Relaxed structures from a DFT study of these cases:
- tricarbonyl(trimethylenemethane)ruthenium adsorbed on a full inhibitor layer of butanethiol (bound by BuSH + OH* → C4H9S* + H2O; 3.0 per nm²) on hydroxylated monoclinic ZrO2(-111), with 4.5 bridging OH per nm²
- the reaction O-H* + Ru(tmm)(CO)3 → O-Ru(CO)3(tmm·H)* (Ru(tmm)(CO)3 = tricarbonyl(trimethylenemethane)ruthenium) at a full inhibitor layer of butanethiol (bound by BuSH + OH* → C4H9S* + H2O; 3.0 per nm²) on hydroxylated monoclinic ZrO2(-111), with 4.5 bridging OH per nm²
- the reaction [C4H9S]* + Ru(tmm)(CO)3 → [C4H9S]Ru(tmm)(CO)2* + CO (Ru(tmm)(CO)3 = tricarbonyl(trimethylenemethane)ruthenium) at a full inhibitor layer of butanethiol (bound by BuSH + OH* → C4H9S* + H2O; 3.0 per nm²) on hydroxylated monoclinic ZrO2(-111), with 4.5 bridging OH per nm²
- the reaction Ru(tmm)(CO)3 → Ru(tmm)(CO)2* + CO (Ru(tmm)(CO)3 = tricarbonyl(trimethylenemethane)ruthenium) at a full inhibitor layer of butanethiol (bound by BuSH + OH* → C4H9S* + H2O; 3.0 per nm²) on hydroxylated monoclinic ZrO2(-111), with 4.5 bridging OH per nm²
- tricarbonyl(trimethylenemethane)ruthenium adsorbed on a full inhibitor layer of butanethiol (bound by BuSH + OH* → C4H9S* + H2O; 3.0 per nm²), less one molecule per cell, on hydroxylated monoclinic ZrO2(-111), with 4.5 bridging OH per nm²
- the reaction [C4H9S]* + Ru(tmm)(CO)3 → [C4H9S]Ru(tmm)(CO)2* + CO (Ru(tmm)(CO)3 = tricarbonyl(trimethylenemethane)ruthenium) at a full inhibitor layer of butanethiol (bound by BuSH + OH* → C4H9S* + H2O; 3.0 per nm²), less one molecule per cell, on hydroxylated monoclinic ZrO2(-111), with 4.5 bridging OH per nm²
- the reaction O-H* + Ru(tmm)(CO)3 → O-Ru(CO)3(tmm·H)* (Ru(tmm)(CO)3 = tricarbonyl(trimethylenemethane)ruthenium) at a full inhibitor layer of butanethiol (bound by BuSH + OH* → C4H9S* + H2O; 3.0 per nm²), less one molecule per cell, on hydroxylated monoclinic ZrO2(-111), with 4.5 bridging OH per nm²
- the reaction Ru(tmm)(CO)3 → Ru(tmm)(CO)2* + CO (Ru(tmm)(CO)3 = tricarbonyl(trimethylenemethane)ruthenium) at a full inhibitor layer of butanethiol (bound by BuSH + OH* → C4H9S* + H2O; 3.0 per nm²), less one molecule per cell, on hydroxylated monoclinic ZrO2(-111), with 4.5 bridging OH per nm²

They can include metastable forms and reference structures, such as a clean host or a free molecule. Learned potentials proposed many of the starting structures, and made any amorphous part.

A slab (C16H44O74S4Zr36), relaxed in r2SCAN+rVV10 with the first 45 atoms held:
174
Lattice="11.9703 0 0 -4.9808 11.1149 0 0 0 30" pbc="T T F"
H 0.136 2.003 6.001
H 6.455 5.707 6.001
H 0.808 9.414 6
H 7.439 2.711 6.131
H 1.79 6.416 6.131
H -3.862 10.115 6.135
O -0.314 2.757 6.399
O 6.005 6.461 6.4
O 0.357 10.167 6.4
O 7.946 3.331 6.665
O 2.297 7.037 6.664
O -3.355 10.739 6.665
O 10.665 0.424 7.316
O 5.014 4.129 7.315
O -0.636 7.834 7.316
O 4.149 0.677 7.63
O 8.146 0.699 7.563
Zr 9.684 2.355 7.648
O -1.501 4.382 7.631
O 2.496 4.404 7.561
Zr 4.033 6.059 7.648
O -3.155 8.109 7.562
O 4.819 8.087 7.63
Zr -1.617 9.764 7.648
Zr 3.741 2.632 8.046
Zr -1.91 6.337 8.046
Zr 4.411 10.042 8.046
Zr 6.226 0.108 8.101
Zr 0.575 3.813 8.1
Zr 6.894 7.518 8.101
O 1.751 2.014 8.175
O 8.07 5.719 8.178
O 2.42 9.424 8.178
Zr 0.501 0.4 8.405
Zr 6.821 4.106 8.405
Zr 1.17 7.811 8.405
O 5.89 2.14 8.743
O 0.24 5.845 8.743
O 6.559 9.55 8.743
O -0.659 2.231 9.026
O 5.661 5.936 9.027
O 0.01 9.641 9.027
O 8.57 3.07 9.241
O 2.919 6.775 9.241
O -2.731 10.48 9.241
O 3.803 3.004 9.992
O -1.86 6.72 9.978
O 4.462 10.416 9.993
O 6.684 0.191 10.332
O 1.027 3.883 10.304
O 7.346 7.598 10.305
O 0.243 0.317 10.543
O 6.566 4.012 10.541
O 0.91 7.733 10.541
Zr -0.093 5.735 10.841
Zr 6.222 9.439 10.845
Zr 5.559 2.033 10.86
O -1.403 4.167 11.046
O 4.917 7.869 11.041
O 4.255 0.467 11.06
Zr 6.05 6.029 11.134
Zr -0.273 2.329 11.168
Zr 0.395 9.747 11.196
Zr 8.627 3.543 11.263
Zr 2.963 7.246 11.263
Zr -2.682 10.971 11.265
O 9.733 1.72 11.41
O 4.104 5.432 11.422
O -1.558 9.154 11.426
Zr 8.426 0.147 11.599
Zr 2.775 3.865 11.575
Zr -2.875 7.575 11.569
O 1.799 1.877 11.885
O 8.109 5.565 11.879
O 2.461 9.262 11.892
O 1.65 5.691 12.047
O 7.303 1.989 12.125
O -4 9.412 12.077
O -1.114 6.645 12.406
O 4.569 2.931 12.463
O 5.211 10.304 12.453
O -0.231 2.75 13.179
O 6.123 6.521 13.154
O 0.476 10.218 13.245
O 8.962 3.653 13.444
O -2.346 11.086 13.446
O 3.307 7.321 13.458
O 8.088 0.014 13.713
O 2.472 3.776 13.674
O -3.217 7.458 13.664
Zr 1.502 1.784 14.043
Zr 7.868 5.47 14.034
Zr 2.224 9.138 14.047
O 0.251 0.185 14.309
Zr 7.746 2.06 14.322
Zr 2.058 5.74 14.346
O 0.928 7.571 14.301
Zr -3.546 9.489 14.301
Zr 4.575 3.323 14.413
O 6.579 3.894 14.35
Zr -1.085 6.996 14.357
Zr 5.25 10.673 14.403
O 0.073 5.166 14.548
Zr 5.086 7.269 14.679
O 6.492 8.891 14.731
O 5.805 1.49 14.778
O 9.798 1.53 14.781
Zr -1.305 3.598 14.762
O -1.489 8.98 14.753
Zr -0.657 11.043 14.783
O 4.152 5.334 14.936
O 3.314 1.811 15.119
O -2.346 5.506 15.123
O 4.016 9.096 15.134
O 0.45 2.715 15.725
O 6.74 6.349 15.722
H 0.983 3.359 16.222
H 7.263 6.911 16.304
S 1.023 9.771 16.37
H 11.372 0.371 16.744
H 7.548 0.51 16.684
S 8.805 2.968 16.667
H 0.085 7.154 16.687
S -2.702 10.251 16.664
S 2.067 5.808 16.887
H -0.306 5.498 17.23
H 1.537 1.325 17.335
H 6.98 4.392 17.335
H 8.515 5.254 17.285
H 6.677 9.09 17.337
C 2.129 10.86 17.328
C 0.387 6.337 17.362
H 4.59 0.969 17.508
H 5.844 2.201 17.478
C 8.035 4.327 17.607
C 11.786 0.086 17.72
C 1.322 0.317 17.686
H 2.942 10.216 17.669
C 5.368 1.446 18.116
H 5.27 9.765 18.135
C 6.365 9.794 18.116
H 11.356 0.812 18.422
H -1.523 7.955 18.393
C 6.412 0.409 18.506
H 1.741 0.223 18.691
C 0.297 6.873 18.779
H 0.945 7.752 18.865
H 3.968 2.847 19.007
H 7.187 0.89 19.115
C 8.196 4.161 19.109
H -1.763 6.346 19.062
C -1.139 7.244 19.136
H 0.968 10.754 19.134
C 4.711 2.11 19.317
H 7.764 3.207 19.43
H 9.262 4.116 19.36
H -3.969 9.219 19.417
H 0.68 6.124 19.48
H 7.917 6.261 19.471
C 6.916 9.34 19.46
H 6.458 5.308 19.645
H 6.49 8.38 19.757
H 4.208 1.37 19.945
H 5.449 2.622 19.94
C 7.532 5.311 19.86
H 6.689 10.064 20.247
C -1.264 7.845 20.529
H -0.712 8.785 20.597
H -2.305 8.051 20.786
H -0.862 7.17 21.289
C 7.764 5.247 21.363
H 8.831 5.281 21.593
H 7.364 4.321 21.783
H 7.285 6.082 21.878

A slab (C23H50O77RuS4Zr36), relaxed in r2SCAN+rVV10 with the first 45 atoms held:
191
Lattice="11.9703 0 0 -4.9808 11.1149 0 0 0 32.5" pbc="T T F"
H 0.136 2.003 6.001
H 6.455 5.707 6.001
H 0.808 9.414 6
H 7.439 2.711 6.131
H 1.79 6.416 6.131
H -3.862 10.115 6.135
O -0.314 2.757 6.399
O 6.005 6.461 6.4
O 0.357 10.167 6.4
O 7.946 3.331 6.665
O 2.297 7.037 6.664
O -3.355 10.739 6.665
O 10.665 0.424 7.316
O 5.014 4.129 7.315
O -0.636 7.834 7.316
O 4.149 0.677 7.63
O 8.146 0.699 7.563
Zr 9.684 2.355 7.648
O -1.501 4.382 7.631
O 2.496 4.404 7.561
Zr 4.033 6.059 7.648
O -3.155 8.109 7.562
O 4.819 8.087 7.63
Zr -1.617 9.764 7.648
Zr 3.741 2.632 8.046
Zr -1.91 6.337 8.046
Zr 4.411 10.042 8.046
Zr 6.226 0.108 8.101
Zr 0.575 3.813 8.1
Zr 6.894 7.518 8.101
O 1.751 2.014 8.175
O 8.07 5.719 8.178
O 2.42 9.424 8.178
Zr 0.501 0.4 8.405
Zr 6.821 4.106 8.405
Zr 1.17 7.811 8.405
O 5.89 2.14 8.743
O 0.24 5.845 8.743
O 6.559 9.55 8.743
O -0.659 2.231 9.026
O 5.661 5.936 9.027
O 0.01 9.641 9.027
O 8.57 3.07 9.241
O 2.919 6.775 9.241
O -2.731 10.48 9.241
O 3.8 3.004 9.993
O -1.86 6.712 9.979
O 4.46 10.411 9.99
O 6.68 0.192 10.331
O 1.03 3.888 10.309
O 7.343 7.595 10.304
O 0.244 0.317 10.543
O 6.564 4.014 10.541
O 0.912 7.727 10.542
Zr -0.091 5.735 10.844
Zr 6.222 9.438 10.842
Zr 5.554 2.035 10.862
O 4.255 0.466 11.064
O -1.402 4.17 11.054
Zr 6.05 6.03 11.146
O 4.919 7.867 11.057
Zr -0.273 2.329 11.165
Zr 0.393 9.745 11.187
Zr 8.624 3.546 11.262
Zr 2.966 7.24 11.268
Zr -2.683 10.966 11.265
O 9.73 1.724 11.399
O 4.1 5.429 11.416
O -1.561 9.15 11.411
Zr 8.424 0.153 11.593
Zr 2.777 3.862 11.582
Zr -2.876 7.574 11.567
O 1.805 1.874 11.883
O 8.106 5.569 11.879
O 2.463 9.255 11.885
O 7.299 1.995 12.122
O 1.649 5.69 12.079
O -4.004 9.404 12.077
O -1.1 6.661 12.403
O 5.215 10.317 12.439
O 4.565 2.936 12.466
O -0.23 2.733 13.172
O 6.1 6.489 13.182
O 0.465 10.19 13.236
O 8.95 3.649 13.44
O -2.35 11.059 13.436
O 3.298 7.299 13.472
O 8.071 0.023 13.692
O 2.476 3.777 13.685
O -3.216 7.453 13.661
Zr 1.499 1.767 14.034
Zr 7.862 5.46 14.04
Zr 2.214 9.137 14.029
O 0.256 0.166 14.303
Zr 7.735 2.059 14.321
O 6.564 3.884 14.347
Zr -3.544 9.473 14.31
Zr 4.563 3.316 14.427
Zr 2.052 5.732 14.361
Zr -1.084 6.987 14.355
O 0.942 7.56 14.39
Zr 5.254 10.679 14.383
O 0.077 5.154 14.518
O 9.791 1.529 14.746
Zr 5.087 7.274 14.723
O 6.491 8.881 14.744
O 5.78 1.494 14.762
Zr -1.306 3.591 14.751
O -1.48 8.966 14.763
Zr -0.663 11.026 14.778
O 4.086 5.345 15.018
O 3.303 1.782 15.085
O -2.34 5.501 15.108
O 4.014 9.118 15.065
O 0.447 2.695 15.704
O 6.762 6.302 15.72
H 0.962 3.238 16.32
H 7.243 6.795 16.392
S 1.122 9.87 16.37
H 3.234 10.976 16.587
H 11.435 0.404 16.708
S 8.888 2.966 16.655
H -0.14 7.136 16.703
S -2.666 10.255 16.664
H 6.868 0.982 16.864
H 4.425 3.565 16.863
H -0.537 5.403 16.948
S 1.813 5.844 17.046
C 2.271 11.102 17.088
O 4.552 7.543 17.168
H 1.614 1.345 17.311
C 0.045 6.245 17.328
H 8.604 5.247 17.351
H 6.652 9.146 17.362
C 11.835 0.146 17.696
C 1.373 0.346 17.67
H 3.806 2.021 17.684
C 4.061 3.07 17.761
H 7.186 4.264 17.752
C 8.277 4.285 17.755
H 5.242 5.405 17.97
C 3.782 7.667 18.003
C 6.383 9.879 18.129
H 5.289 9.898 18.167
H 11.417 0.899 18.371
H -0.362 8.7 18.546
C 2.457 10.96 18.59
H 1.783 0.259 18.679
H -1.52 6.532 18.701
C -0.423 6.576 18.734
H 2.711 9.925 18.841
H 8.307 0.461 18.86
Ru 2.681 4.45 18.91
C 4.867 5.017 18.908
C 4.579 3.623 18.974
H 5.998 1.336 19.116
H 9.929 4.082 19.106
H 0.379 10.817 19.129
C 1.12 3.445 19.189
C 8.836 4.08 19.156
C -0.022 7.944 19.261
H 1.069 8.029 19.303
C 6.235 0.305 19.399
H -0.115 5.785 19.424
H -3.957 9.284 19.435
O 0.208 2.824 19.531
H 8.555 3.085 19.52
C 6.931 9.429 19.477
H 8.508 6.137 19.723
H 5.176 5.54 19.805
H 6.485 8.48 19.785
H 3.602 2.141 20.221
C 3.943 3.169 20.172
C 8.367 5.137 20.151
H 7.292 5.026 20.314
C 2.297 5.666 20.286
H 6.719 10.164 20.257
H -1.725 8.114 20.588
C -0.636 8.21 20.629
C 6.489 0.228 20.897
H -0.404 9.215 20.984
H 4.227 3.617 21.117
H 7.328 0.87 21.181
O 2.184 6.347 21.207
H 1.755 10.323 21.203
H -1.789 5.182 21.337
H -0.267 7.502 21.373
H 5.618 0.548 21.471
C 9.107 5.038 21.478
H 8.964 4.054 21.931
H 8.761 5.789 22.19

A slab (C22H50O76RuS4Zr36), relaxed in r2SCAN+rVV10 with the first 45 atoms held:
189
Lattice="11.9703 0 0 -4.9808 11.1149 0 0 0 32.5" pbc="T T F"
H 0.136 2.003 6.001
H 6.455 5.707 6.001
H 0.808 9.414 6
H 7.439 2.711 6.131
H 1.79 6.416 6.131
H -3.862 10.115 6.135
O -0.314 2.757 6.399
O 6.005 6.461 6.4
O 0.357 10.167 6.4
O 7.946 3.331 6.665
O 2.297 7.037 6.664
O -3.355 10.739 6.665
O 10.665 0.424 7.316
O 5.014 4.129 7.315
O -0.636 7.834 7.316
O 4.149 0.677 7.63
O 8.146 0.699 7.563
Zr 9.684 2.355 7.648
O -1.501 4.382 7.631
O 2.496 4.404 7.561
Zr 4.033 6.059 7.648
O -3.155 8.109 7.562
O 4.819 8.087 7.63
Zr -1.617 9.764 7.648
Zr 3.741 2.632 8.046
Zr -1.91 6.337 8.046
Zr 4.411 10.042 8.046
Zr 6.226 0.108 8.101
Zr 0.575 3.813 8.1
Zr 6.894 7.518 8.101
O 1.751 2.014 8.175
O 8.07 5.719 8.178
O 2.42 9.424 8.178
Zr 0.501 0.4 8.405
Zr 6.821 4.106 8.405
Zr 1.17 7.811 8.405
O 5.89 2.14 8.743
O 0.24 5.845 8.743
O 6.559 9.55 8.743
O -0.659 2.231 9.026
O 5.661 5.936 9.027
O 0.01 9.641 9.027
O 8.57 3.07 9.241
O 2.919 6.775 9.241
O -2.731 10.48 9.241
O 3.801 3.007 9.994
O -1.859 6.716 9.978
O 4.461 10.417 9.99
O 6.681 0.195 10.33
O 1.03 3.888 10.31
O 7.345 7.593 10.301
O 0.244 0.319 10.544
O 6.565 4.012 10.541
O 0.911 7.729 10.542
Zr -0.09 5.735 10.845
Zr 6.221 9.438 10.843
Zr 5.553 2.035 10.864
O -1.402 4.169 11.049
O 4.918 7.868 11.044
O 4.253 0.467 11.058
Zr 6.052 6.027 11.133
Zr -0.271 2.331 11.167
Zr 0.395 9.747 11.186
Zr 8.626 3.544 11.263
Zr 2.964 7.245 11.265
Zr -2.684 10.967 11.265
O 9.733 1.723 11.406
O 4.102 5.432 11.419
O -1.557 9.151 11.42
Zr 8.425 0.151 11.596
Zr 2.779 3.864 11.588
Zr -2.875 7.573 11.567
O 1.803 1.878 11.886
O 8.108 5.566 11.88
O 2.461 9.263 11.884
O 7.301 1.992 12.127
O 1.65 5.692 12.075
O -4.002 9.404 12.067
O -1.108 6.647 12.407
O 5.208 10.307 12.446
O 4.563 2.931 12.473
O -0.228 2.745 13.177
O 6.116 6.508 13.158
O 0.476 10.22 13.23
O 8.952 3.652 13.441
O -2.355 11.068 13.437
O 3.303 7.322 13.454
O 8.08 0.017 13.706
O 2.477 3.783 13.696
O -3.213 7.456 13.665
Zr 1.499 1.772 14.04
Zr 7.863 5.464 14.039
Zr 2.223 9.145 14.035
O 0.252 0.172 14.303
Zr 7.739 2.065 14.324
O 6.563 3.896 14.344
O 0.933 7.577 14.317
Zr -3.546 9.477 14.305
Zr 4.563 3.317 14.435
Zr 2.053 5.753 14.362
Zr -1.084 6.995 14.36
Zr 5.252 10.675 14.395
O 0.087 5.16 14.548
Zr 5.087 7.277 14.674
O 6.488 8.883 14.708
O -1.467 8.979 14.75
O 5.783 1.504 14.76
O 9.792 1.533 14.752
Zr -1.306 3.592 14.758
Zr -0.657 11.031 14.763
O 4.098 5.373 14.979
O 3.303 1.781 15.098
O -2.343 5.501 15.106
O 4.018 9.095 15.118
O 0.442 2.681 15.712
O 6.729 6.325 15.728
H 0.951 3.192 16.358
H 7.242 6.843 16.357
S 1.1 9.889 16.36
H 3.246 10.914 16.604
H 11.259 0.105 16.702
S 8.87 2.981 16.655
H 4.474 4.018 16.747
H -0.102 7.407 16.655
S -2.735 10.181 16.674
H 6.919 0.979 16.838
H -0.448 5.645 16.812
S 1.878 6.148 17.005
C 2.279 11.088 17.083
C 0.087 6.493 17.243
H 1.339 1.191 17.328
H 8.589 5.271 17.315
H 6.711 8.847 17.309
H 4.014 2.385 17.547
C 4.185 3.45 17.63
C 1.19 0.173 17.679
H 7.15 4.312 17.692
C 8.241 4.319 17.724
C 6.69 10.96 17.689
H 5.082 5.939 17.937
H 5.234 9.429 18.06
C 6.326 9.529 18.076
H 11.189 0.548 18.379
H -1.544 6.674 18.555
C -0.451 6.737 18.645
H -0.433 8.867 18.576
C 2.426 10.958 18.589
H 1.591 0.118 18.694
Ru 2.671 4.658 18.812
H 8.302 0.414 18.872
C 4.642 4.026 18.857
C 4.769 5.449 18.854
H 2.619 9.913 18.857
C 1.166 3.539 18.96
H 6.053 1.428 19.069
C 8.763 4.135 19.142
H 9.858 4.114 19.118
H 0.327 10.954 19.065
O 0.27 2.846 19.186
H -0.16 5.913 19.302
C -0.107 8.081 19.264
C 6.212 0.383 19.361
H 0.979 8.184 19.36
H -4.014 9.092 19.441
C 6.864 9.117 19.44
H 8.451 3.157 19.525
H 8.488 6.214 19.64
H 6.513 8.122 19.717
H 5.018 5.956 19.778
H 3.826 2.403 20.044
C 4.055 3.462 20.037
C 8.291 5.232 20.09
H 7.206 5.165 20.207
C 2.16 5.748 20.247
H 6.543 9.815 20.218
H -1.867 8.142 20.525
C -0.783 8.265 20.615
C 6.411 0.294 20.867
H 4.287 3.902 21
H -0.596 9.259 21.025
H 7.284 0.873 21.179
O 1.978 6.354 21.209
H 1.592 10.374 21.18
H -1.915 5.244 21.347
H -0.426 7.533 21.342
H 5.547 0.677 21.412
C 8.972 5.147 21.449
H 8.77 4.186 21.927
H 8.629 5.935 22.122

A slab (C19H42O78RuS3Zr36), relaxed in r2SCAN+rVV10 with the first 45 atoms held:
179
Lattice="11.9703 0 0 -4.9808 11.1149 0 0 0 30" pbc="T T F"
H 0.136 2.003 6.001
H 6.455 5.707 6.001
H 0.808 9.414 6
H 7.439 2.711 6.131
H 1.79 6.416 6.131
H -3.862 10.115 6.135
O -0.314 2.757 6.399
O 6.005 6.461 6.4
O 0.357 10.167 6.4
O 7.946 3.331 6.665
O 2.297 7.037 6.664
O -3.355 10.739 6.665
O 10.665 0.424 7.316
O 5.014 4.129 7.315
O -0.636 7.834 7.316
O 4.149 0.677 7.63
O 8.146 0.699 7.563
Zr 9.684 2.355 7.648
O -1.501 4.382 7.631
O 2.496 4.404 7.561
Zr 4.033 6.059 7.648
O -3.155 8.109 7.562
O 4.819 8.087 7.63
Zr -1.617 9.764 7.648
Zr 3.741 2.632 8.046
Zr -1.91 6.337 8.046
Zr 4.411 10.042 8.046
Zr 6.226 0.108 8.101
Zr 0.575 3.813 8.1
Zr 6.894 7.518 8.101
O 1.751 2.014 8.175
O 8.07 5.719 8.178
O 2.42 9.424 8.178
Zr 0.501 0.4 8.405
Zr 6.821 4.106 8.405
Zr 1.17 7.811 8.405
O 5.89 2.14 8.743
O 0.24 5.845 8.743
O 6.559 9.55 8.743
O -0.659 2.231 9.026
O 5.661 5.936 9.027
O 0.01 9.641 9.027
O 8.57 3.07 9.241
O 2.919 6.775 9.241
O -2.731 10.48 9.241
O 3.802 3.017 9.993
O -1.857 6.718 9.98
O 4.467 10.421 9.99
O 6.683 0.194 10.325
O 1.032 3.884 10.31
O 7.35 7.6 10.307
O 0.247 0.318 10.547
O 6.564 4.017 10.541
O 0.911 7.727 10.543
Zr -0.089 5.729 10.84
Zr 6.225 9.44 10.845
Zr 5.551 2.038 10.866
O 4.246 0.469 11.033
O -1.404 4.165 11.033
O 4.915 7.873 11.026
Zr 6.047 6.033 11.139
Zr -0.272 2.334 11.17
Zr 0.395 9.745 11.172
Zr 8.624 3.545 11.263
Zr 2.964 7.254 11.267
Zr -2.678 10.967 11.265
O 9.739 1.723 11.417
O 4.103 5.437 11.432
O -1.56 9.143 11.419
Zr 8.424 0.153 11.589
Zr 2.786 3.862 11.591
Zr -2.875 7.569 11.57
O 1.8 1.875 11.893
O 8.103 5.566 11.882
O 2.461 9.271 11.888
O 7.302 1.996 12.111
O 1.651 5.687 12.063
O -4 9.407 12.092
O -1.123 6.607 12.417
O 4.564 2.923 12.476
O 5.217 10.301 12.451
O -0.216 2.798 13.181
O 6.125 6.557 13.156
O 0.463 10.238 13.185
O 8.964 3.655 13.446
O 3.311 7.347 13.448
O -2.326 11.07 13.439
O 8.093 0.037 13.692
O 2.473 3.777 13.705
O -3.215 7.459 13.672
Zr 1.52 1.781 14.038
Zr 7.863 5.475 14.032
Zr 2.193 9.173 14.041
O 0.915 7.582 14.228
O 0.271 0.182 14.302
Zr 7.742 2.061 14.319
O 6.581 3.903 14.34
Zr 2.072 5.769 14.33
Zr -3.536 9.484 14.298
Zr -1.075 6.988 14.358
Zr 5.258 10.684 14.394
Zr 4.58 3.32 14.452
O 0.105 5.185 14.685
Zr 5.066 7.286 14.686
O -1.478 8.966 14.746
O 5.806 1.501 14.78
O 9.823 1.541 14.761
Zr -1.307 3.592 14.769
O 6.501 8.909 14.792
Zr -0.624 11.012 14.766
O 4.16 5.355 14.891
O 3.315 1.769 15.103
O -2.349 5.49 15.119
O 3.999 9.136 15.116
O 0.432 2.669 15.732
O 6.74 6.354 15.733
O 1.079 9.995 15.722
H 0.932 3.294 16.273
H 7.266 6.97 16.255
H 1.569 10.368 16.46
H 11.571 0.269 16.73
S 8.751 2.862 16.676
H 0.331 7.66 16.728
S -2.562 10.256 16.672
S 2.302 6.263 16.825
O 4.8 3.381 16.932
H 7.085 4.57 17.045
H 1.76 1.365 17.286
H -0.02 6.028 17.368
C 0.676 6.872 17.412
H 9.23 5.724 17.522
H 4.596 9.847 17.478
C 0.012 0.175 17.743
C 1.518 0.377 17.677
C 7.84 4.096 17.669
H 6.988 9.142 17.805
C 4.426 3.427 18.02
H -0.422 1.014 18.3
C 8.724 5.155 18.309
H 0.762 9.518 18.347
H 7.32 3.531 18.447
H 2.358 8.771 18.366
C 6.57 9.977 18.379
C 5.057 9.838 18.471
H 7.086 6.526 18.603
H 1.942 0.305 18.682
C 0.737 7.44 18.825
H 9.511 4.678 18.905
C 1.398 8.812 18.893
H -2.792 7.848 19.01
H 4.768 8.9 18.95
H 4.621 10.66 19.045
O 0.872 3.661 19.096
C 7.908 6.098 19.191
H -0.284 7.515 19.216
C 1.982 3.625 19.368
H 7.012 9.904 19.38
H 1.272 6.736 19.474
H 4.518 0.732 19.686
Ru 3.845 3.514 19.814
C -3.223 7.217 19.793
C 4.124 5.403 19.994
H 7.427 5.52 19.989
O 4.306 6.521 20.144
H 6.395 2.264 20.168
C 1.608 9.298 20.319
H 2.052 10.295 20.344
C 3.906 1.331 20.35
H -2.401 6.809 20.386
H 8.15 7.859 20.444
H 2.939 0.918 20.608
C 5.736 2.831 20.815
H 2.274 8.626 20.866
H 0.66 9.342 20.864
C 4.539 2.208 21.284
H 6.207 3.59 21.427
C 3.651 3.062 22.008
H 2.678 2.683 22.292
H 4.071 3.827 22.65
